Relaxed surfaces of Zn3InGaO6 (R3m)

Miller indices refer to the conventional cell with roughly a = 3.3 Å, c = 42.1 Å. A slab's termination, or an adsorbate's site, needn't be the most stable one. Unless it was free, the lattice is the bulk crystal's, which may come from another functional.

A (11-20) slab with H2O added as an adsorbate (Ga5H2In5O31Zn15), relaxed in r2SCAN with the first 33 atoms held:
58
Lattice="5.695 0 0 1.8983 13.7976 0 0 0 20.916" pbc="T T F"
O 3.715 0.774 5.8
O 3.636 4.423 5.821
O 5.75 2.785 5.939
O 3.982 9.716 5.928
O 1.723 11.867 5.91
Ga 3.905 2.607 6.015
O 5.717 6.893 6.01
Zn 5.511 4.984 6.072
In 5.706 10.785 6.058
Zn 7.292 13.759 6.139
Zn 4.137 7.847 6.244
Zn 2.81 0.129 7.506
O 0.886 0.592 7.508
Ga 0.947 2.621 7.538
Zn 2.86 5.122 7.497
Zn 6.71 7.635 7.522
In 2.857 10.8 7.496
O 2.83 2.52 7.625
O 0.985 4.591 7.64
O 2.917 7.126 7.56
O 6.702 9.647 7.562
O 4.722 11.929 7.563
Zn 5.682 0.029 9.208
O 3.783 0.572 9.208
O 5.707 2.52 9.208
Ga 3.815 2.59 9.208
O 3.815 4.572 9.208
Zn 5.691 5.212 9.208
O 5.735 7.187 9.208
Zn 3.841 7.752 9.208
O 3.822 9.734 9.208
In 5.71 10.782 9.208
O 1.899 11.842 9.208
O 0.941 0.554 10.809
O 2.827 2.569 10.797
O 4.751 11.938 10.789
Zn 2.824 0.089 10.858
Ga 0.931 2.551 10.886
O 0.909 4.523 10.889
Zn 2.812 5.091 10.918
O 2.897 7.096 10.854
Zn 6.723 7.759 10.877
O 6.697 9.739 10.93
In 2.854 10.878 10.932
Zn 4.091 7.988 12.115
Zn 5.449 0.171 12.33
Zn 5.41 5.208 12.27
Ga 3.873 2.559 12.407
O 5.691 7.048 12.375
In 5.696 10.98 12.441
O 5.703 2.317 12.475
O 3.967 9.811 12.465
O 1.799 12.042 12.521
O 3.724 4.386 12.584
O 3.552 0.728 12.658
H 4.806 13.282 13.526
H 3.634 12.19 13.647
O 4.578 12.353 13.84

A (11-20) slab with H2O added as an adsorbate (Ga5H2In5O31Zn15), relaxed in r2SCAN with the first 33 atoms held:
58
Lattice="5.695 0 0 1.8983 13.7976 0 0 0 20.916" pbc="T T F"
O 3.715 0.774 5.8
O 3.636 4.423 5.821
O 5.75 2.785 5.939
O 3.982 9.716 5.928
O 1.723 11.867 5.91
Ga 3.905 2.607 6.015
O 5.717 6.893 6.01
Zn 5.511 4.984 6.072
In 5.706 10.785 6.058
Zn 7.292 13.759 6.139
Zn 4.137 7.847 6.244
Zn 2.81 0.129 7.506
O 0.886 0.592 7.508
Ga 0.947 2.621 7.538
Zn 2.86 5.122 7.497
Zn 6.71 7.635 7.522
In 2.857 10.8 7.496
O 2.83 2.52 7.625
O 0.985 4.591 7.64
O 2.917 7.126 7.56
O 6.702 9.647 7.562
O 4.722 11.929 7.563
Zn 5.682 0.029 9.208
O 3.783 0.572 9.208
O 5.707 2.52 9.208
Ga 3.815 2.59 9.208
O 3.815 4.572 9.208
Zn 5.691 5.212 9.208
O 5.735 7.187 9.208
Zn 3.841 7.752 9.208
O 3.822 9.734 9.208
In 5.71 10.782 9.208
O 1.899 11.842 9.208
O 2.826 2.541 10.795
O 0.984 4.596 10.768
O 2.919 7.133 10.828
O 6.7 9.634 10.84
Zn 2.797 0.112 10.908
O 0.876 0.611 10.93
Ga 0.939 2.626 10.88
Zn 2.851 5.156 10.865
Zn 6.688 7.633 10.888
In 2.862 10.753 10.927
O 4.714 11.92 10.864
Zn 5.507 4.982 12.336
Zn 7.268 13.709 12.26
Ga 3.883 2.618 12.399
Zn 3.995 7.726 12.42
In 5.694 10.738 12.357
O 5.717 2.862 12.469
O 5.751 6.889 12.464
O 3.985 9.669 12.483
O 1.708 11.833 12.502
O 3.72 0.785 12.604
O 3.581 4.45 12.619
H 1.747 6.868 13.407
H 2.906 5.809 13.502
O 2.679 6.754 13.705
